Relaxed structures: P63/mmc Dy(0001) on Ia-3 Dy2O3(110)

15 cells of Dy(0001) on 2 of Dy2O3(110), with [4-510] along [1-1-1]; the film is strained by −2.7% and −4.6% in the plane and +3.1% along its normal. The learned potential PET-MAD placed the film on the substrate, for up to three pairs of terminations. DFT then relaxed up to 6 Å on each side of the interface, with the rest of the substrate held and the rest of the film rigid, and the same atoms of each slab alone.

The interface (Dy155O120), relaxed in r2SCAN+rVV10:
275
Lattice="9.1537 0 0 3.0512 17.2604 0 0 0 44.8" pbc="T T F"
O 3.824 2.335 6.623
O 0.855 4.252 6.561
O 9.926 10.965 6.623
O 6.957 12.883 6.561
Dy 4.31 0.214 6.748
Dy 10.412 8.844 6.748
O 6.643 5.915 6.779
O 2.444 6.97 6.82
O 3.592 14.545 6.779
O 8.546 15.6 6.82
Dy 1.538 2.22 6.928
Dy 7.64 10.85 6.928
Dy 4.603 6.518 6.958
Dy 10.706 15.148 6.958
O 8.491 1.954 7.131
Dy 7.912 4.162 7.106
O 5.439 10.584 7.131
Dy 4.861 12.792 7.106
O 2.265 0.017 7.17
O 8.367 8.647 7.17
Dy 1.72 5.336 8.273
Dy 7.823 13.966 8.273
O 5.244 7.819 8.511
O 11.347 16.449 8.511
O 5.242 0.812 8.572
O 4.033 5.219 8.55
Dy 7.441 7.254 8.586
O 2.191 9.442 8.572
O 10.135 13.849 8.55
Dy 4.39 15.884 8.586
Dy 4.401 2.991 8.662
Dy 10.503 11.621 8.662
O 2.08 3.1 8.848
O 6.592 3.377 8.808
O 8.688 5.39 8.808
O 8.183 11.73 8.848
O 3.541 12.008 8.808
O 5.636 14.021 8.808
Dy 7.465 1.255 8.913
Dy 4.414 9.885 8.913
O 8.42 8.53 10.223
O 5.369 17.16 10.223
O 2.052 6.427 10.298
Dy 4.372 6.618 10.343
O 8.154 15.057 10.298
Dy 10.475 15.248 10.343
O 8.691 2.306 10.488
O 5.64 10.936 10.488
Dy 4.572 0 10.575
Dy 7.641 4.323 10.562
O 6.577 6.33 10.626
Dy 10.674 8.63 10.575
Dy 4.59 12.954 10.562
O 3.526 14.96 10.626
Dy 1.731 2.022 10.791
O 4.048 2.21 10.79
Dy 7.834 10.652 10.791
O 10.151 10.84 10.79
O 6.841 0.073 10.886
O 3.79 8.703 10.886
Dy 7.825 7.412 12.187
Dy 4.774 16.043 12.187
O 6.577 3.23 12.263
O 4.048 5.572 12.274
O 3.526 11.86 12.263
O 10.151 14.202 12.274
Dy 7.825 1.357 12.428
O 8.679 5.248 12.352
Dy 1.722 5.672 12.428
Dy 4.774 9.987 12.428
O 5.628 13.878 12.352
Dy 7.825 14.302 12.428
O 2.054 3.459 12.505
O 8.157 12.089 12.505
O 0.852 0.805 12.593
O 10.006 7.831 12.583
O 6.955 9.435 12.593
O 6.955 16.462 12.583
Dy 4.38 3.375 12.669
Dy 10.483 12.006 12.669
O 3.904 8.624 13.977
O 10.006 17.254 13.977
Dy 7.431 4.454 14.056
O 6.83 6.708 14.066
Dy 4.38 13.084 14.056
O 3.779 15.338 14.066
O 3.779 1.839 14.208
O 9.881 10.47 14.208
Dy 1.526 2.158 14.297
Dy 4.577 6.473 14.297
Dy 7.628 10.788 14.297
Dy 10.679 15.103 14.297
O 8.427 2.476 14.385
O 5.375 11.106 14.385
O 2.324 6.237 14.528
Dy 1.722 8.491 14.537
O 8.427 14.867 14.528
Dy 7.825 17.121 14.537
O 5.25 4.321 14.617
O 11.353 12.951 14.617
Dy 7.825 0.94 15.924
Dy 4.774 9.57 15.924
O 2.199 3.51 16
O 8.301 5.114 16.011
O 8.301 12.14 16
O 5.25 13.744 16.011
O 0.997 0.856 16.089
O 7.099 9.486 16.089
Dy 4.38 2.958 16.165
Dy 7.431 7.273 16.165
O 9.629 7.698 16.242
Dy 10.483 11.589 16.165
Dy 4.38 15.904 16.165
O 6.577 16.328 16.242
O 5.628 1.086 16.33
O 5.106 7.374 16.32
O 2.576 9.716 16.33
O 11.208 16.004 16.32
Dy 1.329 5.533 16.406
Dy 7.431 14.163 16.406
O 5.375 4.233 17.714
O 2.324 12.863 17.714
O 8.157 2.113 17.802
Dy 1.329 2.297 17.793
O 5.106 10.743 17.802
Dy 7.431 10.927 17.793
O 2.576 6.612 17.945
O 8.679 15.242 17.945
Dy 4.577 0 18.034
Dy 7.628 4.315 18.034
Dy 1.526 8.63 18.034
Dy 4.577 12.945 18.034
O 3.526 2.018 18.122
O 9.629 10.648 18.122
Dy 4.774 6.334 18.274
O 7.099 6.518 18.265
Dy 10.876 14.964 18.274
O 4.048 15.148 18.265
O 9.881 4.397 18.353
O 6.83 13.028 18.353
O 1.001 1.23 19.741
Dy 4.769 3.085 19.665
Dy 10.889 11.726 19.66
O 5.62 0.917 19.844
O 9.642 7.56 19.752
O 2.579 9.568 19.846
O 7.101 9.909 19.761
O 6.575 16.181 19.752
Dy 7.82 1.336 19.885
Dy 1.727 5.671 19.906
Dy 4.775 10.007 19.899
Dy 7.822 14.313 19.879
O 6.951 3.498 20.03
O 5.109 7.793 19.965
O 11.221 16.378 19.987
O 3.902 5.116 20.052
Dy 7.435 7.705 20.109
O 3.918 12.175 20.108
O 9.993 13.732 20.057
Dy 4.384 16.313 20.148
O 3.775 2.376 21.545
O 0.877 4.312 21.478
O 6.952 12.941 21.475
Dy 4.367 0.143 21.579
Dy 10.511 8.748 21.568
O 9.903 11.02 21.559
O 6.853 6.194 21.657
Dy 1.525 2.149 21.789
Dy 4.566 6.458 21.757
O 2.317 6.786 21.849
Dy 7.638 10.775 21.789
O 3.793 14.785 21.752
Dy 10.681 15.081 21.768
O 8.448 15.427 21.808
O 8.425 1.881 21.973
Dy 7.829 4.176 21.961
O 5.395 10.573 22.002
O 8.318 8.646 22.063
Dy 4.783 12.82 22.127
O 5.225 17.244 22.119
Dy 7.85 13.884 23.285
Dy 1.674 5.263 23.436
O 3.98 5.215 23.501
O 5.259 7.697 23.515
O 10.095 13.785 23.54
O 5.122 0.815 23.617
Dy 4.41 3.055 23.638
O 6.628 3.35 23.59
Dy 7.492 7.317 23.553
O 2.205 9.441 23.609
Dy 10.494 11.603 23.595
Dy 4.357 15.936 23.638
O 11.229 16.302 23.574
Dy 7.34 1.131 23.746
O 2.031 3.038 23.776
O 8.574 5.375 23.767
Dy 4.43 9.752 23.764
O 8.212 11.669 23.817
O 3.55 11.984 23.796
O 5.725 14.154 23.918
Dy 4.571 6.436 25.297
Dy 10.368 15.131 25.321
Dy 7.548 4.288 25.443
Dy 4.45 0.216 25.658
Dy 1.499 2.331 25.742
Dy 1.814 8.804 25.704
Dy 7.751 11.069 25.83
Dy 3.765 12.45 25.963
Dy 6.383 14.35 26.152
Dy 1.682 5.627 27.049
Dy 7.949 7.741 26.954
Dy 4.068 16.351 27.019
Dy 7.417 1.174 27.098
Dy 4.483 3.301 27.149
Dy 4.971 9.567 27.076
Dy 10.287 10.291 28.871
Dy 9.091 3.422 29.033
Dy 6.359 5.664 29.012
Dy 11.05 13.835 28.988
Dy 8.427 16.074 28.995
Dy 2.705 1.096 29.127
Dy 7.607 12.545 29.24
Dy 3.664 7.771 29.257
Dy 4.338 11.494 29.547
Dy 7.014 9.18 29.598
Dy 5.237 14.859 29.556
Dy 5.935 2.239 29.736
Dy 3.164 4.506 29.733
Dy 9.627 6.904 29.655
Dy 11.706 17.223 29.736
Dy 6.48 0.336 32.245
Dy 0.581 1.487 32.245
Dy 3.835 2.638 32.245
Dy 7.09 3.788 32.245
Dy 1.191 4.939 32.245
Dy 4.446 6.09 32.245
Dy 7.7 7.24 32.245
Dy 1.801 8.391 32.245
Dy 5.056 9.542 32.245
Dy 8.31 10.692 32.245
Dy 2.411 11.843 32.245
Dy 5.666 12.994 32.245
Dy 8.921 14.144 32.245
Dy 3.022 15.295 32.245
Dy 6.276 16.446 32.245
Dy 2.558 1.08 35.197
Dy 5.812 2.231 35.197
Dy 9.067 3.381 35.197
Dy 3.168 4.532 35.197
Dy 6.423 5.683 35.197
Dy 9.677 6.833 35.197
Dy 3.778 7.984 35.197
Dy 7.033 9.135 35.197
Dy 10.287 10.285 35.197
Dy 4.388 11.436 35.197
Dy 7.643 12.587 35.197
Dy 10.898 13.737 35.197
Dy 4.999 14.888 35.197
Dy 8.253 16.039 35.197
Dy 11.508 17.189 35.197
Dy 6.477 0.332 38.026
Dy 0.578 1.483 38.026
Dy 3.833 2.634 38.026
Dy 7.088 3.784 38.026
Dy 1.189 4.935 38.026
Dy 4.443 6.086 38.026
Dy 7.698 7.237 38.026
Dy 1.799 8.387 38.026
Dy 5.053 9.538 38.026
Dy 8.308 10.689 38.026
Dy 2.409 11.839 38.026
Dy 5.664 12.99 38.026
Dy 8.918 14.141 38.026
Dy 3.019 15.291 38.026
Dy 6.274 16.442 38.026

The strained slab of P63/mmc Dy(0001) alone (Dy75), relaxed in r2SCAN+rVV10:
75
Lattice="9.1537 0 0 3.0512 17.2604 0 0 0 25.6" pbc="T T F"
Dy 6.51 0.328 7.14
Dy 0.611 1.479 7.14
Dy 3.865 2.63 7.14
Dy 7.12 3.78 7.14
Dy 1.221 4.931 7.14
Dy 4.476 6.082 7.14
Dy 7.73 7.233 7.14
Dy 1.831 8.383 7.14
Dy 5.086 9.534 7.14
Dy 8.341 10.685 7.14
Dy 2.442 11.835 7.14
Dy 5.696 12.986 7.14
Dy 8.951 14.137 7.14
Dy 3.052 15.287 7.14
Dy 6.306 16.438 7.14
Dy 2.587 1.055 9.933
Dy 5.842 2.206 9.933
Dy 9.097 3.356 9.933
Dy 3.198 4.507 9.933
Dy 6.452 5.658 9.933
Dy 9.707 6.808 9.933
Dy 3.808 7.959 9.933
Dy 7.062 9.11 9.933
Dy 10.317 10.26 9.933
Dy 4.418 11.411 9.933
Dy 7.673 12.562 9.933
Dy 10.927 13.713 9.933
Dy 5.028 14.863 9.933
Dy 8.283 16.014 9.933
Dy 11.538 17.165 9.933
Dy 6.525 0.308 12.8
Dy 0.626 1.459 12.8
Dy 3.881 2.609 12.8
Dy 7.135 3.76 12.8
Dy 1.236 4.911 12.8
Dy 4.491 6.061 12.8
Dy 7.745 7.212 12.8
Dy 1.846 8.363 12.8
Dy 5.101 9.513 12.8
Dy 8.356 10.664 12.8
Dy 2.456 11.815 12.8
Dy 5.711 12.965 12.8
Dy 8.966 14.116 12.8
Dy 3.067 15.267 12.8
Dy 6.321 16.418 12.8
Dy 2.603 1.052 15.752
Dy 5.857 2.202 15.752
Dy 9.112 3.353 15.752
Dy 3.213 4.504 15.752
Dy 6.468 5.654 15.752
Dy 9.722 6.805 15.752
Dy 3.823 7.956 15.752
Dy 7.078 9.106 15.752
Dy 10.333 10.257 15.752
Dy 4.434 11.408 15.752
Dy 7.688 12.558 15.752
Dy 10.943 13.709 15.752
Dy 5.044 14.86 15.752
Dy 8.298 16.011 15.752
Dy 11.553 17.161 15.752
Dy 6.523 0.304 18.581
Dy 0.624 1.455 18.581
Dy 3.878 2.605 18.581
Dy 7.133 3.756 18.581
Dy 1.234 4.907 18.581
Dy 4.488 6.058 18.581
Dy 7.743 7.208 18.581
Dy 1.844 8.359 18.581
Dy 5.099 9.51 18.581
Dy 8.353 10.66 18.581
Dy 2.454 11.811 18.581
Dy 5.709 12.962 18.581
Dy 8.963 14.112 18.581
Dy 3.064 15.263 18.581
Dy 6.319 16.414 18.581

The interface (Dy155O120), relaxed in r2SCAN+rVV10:
275
Lattice="9.1537 0 0 3.0512 17.2604 0 0 0 44.8" pbc="T T F"
O 5.145 0.819 6.575
Dy 1.732 5.115 6.618
O 5.414 7.994 6.586
O 2.094 9.449 6.575
Dy 7.834 13.746 6.618
O 11.516 16.624 6.586
O 3.921 5.131 6.658
O 10.023 13.761 6.658
Dy 4.372 2.923 6.82
O 8.72 5.513 6.783
Dy 7.404 7.255 6.837
Dy 10.474 11.553 6.82
O 5.668 14.143 6.783
Dy 4.353 15.885 6.837
O 2.042 3.065 6.907
O 8.145 11.695 6.907
Dy 7.298 1.181 6.997
O 6.482 3.267 6.971
Dy 4.247 9.812 6.997
O 3.431 11.897 6.971
Dy 4.388 6.594 8.201
O 8.396 8.537 8.205
Dy 10.49 15.224 8.201
O 5.345 17.167 8.205
O 2.034 6.392 8.331
O 8.136 15.023 8.331
O 8.664 2.267 8.489
Dy 7.659 4.277 8.455
Dy 10.652 8.612 8.521
O 5.612 10.897 8.489
Dy 4.607 12.907 8.455
Dy 7.601 17.242 8.521
O 6.594 6.322 8.609
O 3.543 14.952 8.609
Dy 1.683 2.012 8.808
O 4.015 2.174 8.847
Dy 7.786 10.642 8.808
O 10.118 10.804 8.847
O 6.784 0.093 8.856
O 3.733 8.723 8.856
O 4.064 5.603 10.247
Dy 7.825 7.393 10.222
O 10.166 14.234 10.247
Dy 4.774 16.023 10.222
O 6.587 3.245 10.27
O 3.535 11.875 10.27
Dy 7.806 1.363 10.433
O 8.679 5.253 10.353
Dy 1.725 5.671 10.449
Dy 4.755 9.993 10.433
O 5.628 13.883 10.353
Dy 7.827 14.301 10.449
O 2.048 3.466 10.519
O 8.15 12.096 10.519
O 0.847 0.788 10.609
O 9.987 7.826 10.592
O 6.949 9.418 10.609
O 6.936 16.456 10.592
Dy 4.392 3.39 10.671
Dy 10.495 12.021 10.671
O 3.904 8.624 11.984
O 10.006 17.254 11.984
Dy 7.431 4.454 12.063
O 6.83 6.708 12.073
Dy 4.38 13.084 12.063
O 3.779 15.338 12.073
O 3.779 1.839 12.215
O 9.881 10.47 12.215
Dy 1.526 2.158 12.304
Dy 4.577 6.473 12.304
Dy 7.628 10.788 12.304
Dy 10.679 15.103 12.304
O 8.427 2.476 12.392
O 5.375 11.106 12.392
O 2.324 6.237 12.535
Dy 1.722 8.491 12.545
O 8.427 14.867 12.535
Dy 7.825 17.121 12.545
O 5.25 4.321 12.623
O 11.353 12.951 12.623
Dy 7.825 0.94 13.931
Dy 4.774 9.57 13.931
O 2.199 3.51 14.007
O 8.301 5.114 14.018
O 8.301 12.14 14.007
O 5.25 13.744 14.018
O 0.997 0.856 14.096
O 7.099 9.486 14.096
Dy 4.38 2.958 14.172
Dy 7.431 7.273 14.172
O 9.629 7.698 14.249
Dy 10.483 11.589 14.172
Dy 4.38 15.904 14.172
O 6.577 16.328 14.249
O 5.628 1.086 14.337
O 5.106 7.374 14.327
O 2.576 9.716 14.337
O 11.208 16.004 14.327
Dy 1.329 5.533 14.413
Dy 7.431 14.163 14.413
O 5.375 4.233 15.721
O 2.324 12.863 15.721
O 8.157 2.113 15.809
Dy 1.329 2.297 15.8
O 5.106 10.743 15.809
Dy 7.431 10.927 15.8
Dy 4.577 0 16.041
Dy 7.628 4.315 16.041
O 2.576 6.612 15.952
Dy 1.526 8.63 16.041
Dy 4.577 12.945 16.041
O 8.679 15.242 15.952
O 3.526 2.018 16.129
O 9.629 10.648 16.129
Dy 4.774 6.334 16.282
O 7.099 6.518 16.272
Dy 10.876 14.964 16.282
O 4.048 15.148 16.272
O 9.881 4.397 16.36
O 6.83 13.028 16.36
Dy 4.774 3.097 17.669
O 9.629 7.545 17.744
Dy 10.876 11.727 17.669
O 6.577 16.175 17.744
O 5.628 0.932 17.833
O 0.997 1.256 17.755
O 2.576 9.563 17.833
O 7.099 9.887 17.755
Dy 7.825 1.357 17.909
Dy 1.722 5.672 17.909
Dy 4.774 9.987 17.909
Dy 7.825 14.302 17.909
O 5.106 7.774 17.986
O 11.208 16.404 17.986
O 6.955 3.516 18.064
O 3.904 5.12 18.074
O 3.904 12.146 18.064
O 10.006 13.75 18.074
Dy 7.431 7.691 18.15
Dy 4.38 16.321 18.15
Dy 4.388 0.136 19.546
O 3.795 2.393 19.545
O 0.873 4.318 19.483
Dy 10.453 8.779 19.534
O 9.873 11.022 19.547
O 6.958 12.955 19.483
O 6.819 6.14 19.684
Dy 4.572 6.483 19.74
O 3.797 14.799 19.71
Dy 1.545 2.157 19.763
Dy 7.617 10.786 19.774
Dy 10.688 15.09 19.791
O 2.316 6.798 19.887
O 8.431 15.425 19.889
O 8.446 1.929 19.995
Dy 7.846 4.183 19.992
O 5.356 10.547 19.997
Dy 4.78 12.803 20.01
O 2.214 0.02 20.121
O 8.269 8.616 20.069
Dy 1.745 5.258 21.431
O 5.24 0.809 21.527
O 4.044 5.181 21.513
O 5.227 7.815 21.485
O 2.132 9.424 21.509
Dy 7.83 13.904 21.459
O 11.378 16.418 21.507
Dy 4.437 2.994 21.624
O 10.137 13.834 21.598
O 6.657 3.396 21.747
Dy 7.407 7.259 21.67
Dy 10.46 11.607 21.673
O 3.503 12.03 21.71
Dy 4.41 15.91 21.684
O 2.084 3.065 21.791
O 8.706 5.424 21.811
O 8.178 11.723 21.769
O 5.619 14.014 21.835
Dy 7.45 1.188 21.864
Dy 4.334 9.843 21.887
O 8.409 8.621 22.973
Dy 4.375 6.639 23.164
O 5.626 10.95 23.2
Dy 10.549 15.219 23.323
Dy 7.774 4.314 23.449
Dy 10.53 8.577 23.43
Dy 4.597 12.874 23.444
O 5.36 17.191 23.354
O 8.67 2.182 23.468
O 2.121 6.331 23.454
O 8.166 15.027 23.456
Dy 4.628 0.035 23.585
Dy 7.707 10.549 23.559
O 3.611 14.974 23.6
O 6.882 0.07 23.738
Dy 1.77 2.067 23.702
O 4.118 2.324 23.708
O 6.5 6.193 23.651
O 10.075 10.818 23.727
O 3.682 8.693 23.806
Dy 4.606 16.113 25.236
Dy 7.828 1.131 25.364
Dy 7.678 14.168 25.444
Dy 4.785 3.093 25.611
Dy 2.14 5.733 25.6
Dy 10.206 11.522 25.753
Dy 6.37 6.507 25.856
Dy 3.79 9.117 25.891
Dy 6.951 10.807 26.931
Dy 8.458 4.35 26.97
Dy 9.261 8.249 26.95
Dy 4.204 12.778 26.997
Dy 10.616 14.953 27.003
Dy 1.944 2.171 27.085
Dy 7.815 17.249 27.105
Dy 4.235 4.643 28.919
Dy 0.289 0.032 28.998
Dy 6.031 15.068 28.996
Dy 6.826 2.308 29.114
Dy 5.105 8.263 29.073
Dy 2.295 10.465 29.089
Dy 8.764 12.84 29.084
Dy 1.76 6.933 29.352
Dy 7.482 5.976 29.518
Dy 3.588 1.294 29.717
Dy 0.947 3.615 29.684
Dy 8.277 9.421 29.733
Dy 5.55 11.658 29.728
Dy 2.856 13.915 29.715
Dy 9.329 16.223 29.726
Dy 7.547 0.521 32.281
Dy 1.648 1.672 32.281
Dy 4.902 2.823 32.281
Dy 8.157 3.974 32.281
Dy 2.258 5.124 32.281
Dy 5.513 6.275 32.281
Dy 8.767 7.426 32.281
Dy 2.868 8.576 32.281
Dy 6.123 9.727 32.281
Dy 9.377 10.878 32.281
Dy 3.478 12.028 32.281
Dy 6.733 13.179 32.281
Dy 9.988 14.33 32.281
Dy 4.089 15.48 32.281
Dy 7.343 16.631 32.281
Dy 0.37 0.115 35.232
Dy 3.625 1.265 35.232
Dy 6.879 2.416 35.232
Dy 0.98 3.567 35.232
Dy 4.235 4.717 35.232
Dy 7.49 5.868 35.232
Dy 1.59 7.019 35.232
Dy 4.845 8.169 35.232
Dy 8.1 9.32 35.232
Dy 2.201 10.471 35.232
Dy 5.455 11.621 35.232
Dy 8.71 12.772 35.232
Dy 2.811 13.923 35.232
Dy 6.066 15.074 35.232
Dy 9.32 16.224 35.232
Dy 7.544 0.518 38.061
Dy 1.645 1.668 38.061
Dy 4.9 2.819 38.061
Dy 8.155 3.97 38.061
Dy 2.256 5.121 38.061
Dy 5.51 6.271 38.061
Dy 8.765 7.422 38.061
Dy 2.866 8.573 38.061
Dy 6.12 9.723 38.061
Dy 9.375 10.874 38.061
Dy 3.476 12.025 38.061
Dy 6.731 13.175 38.061
Dy 9.985 14.326 38.061
Dy 4.086 15.477 38.061
Dy 7.341 16.627 38.061
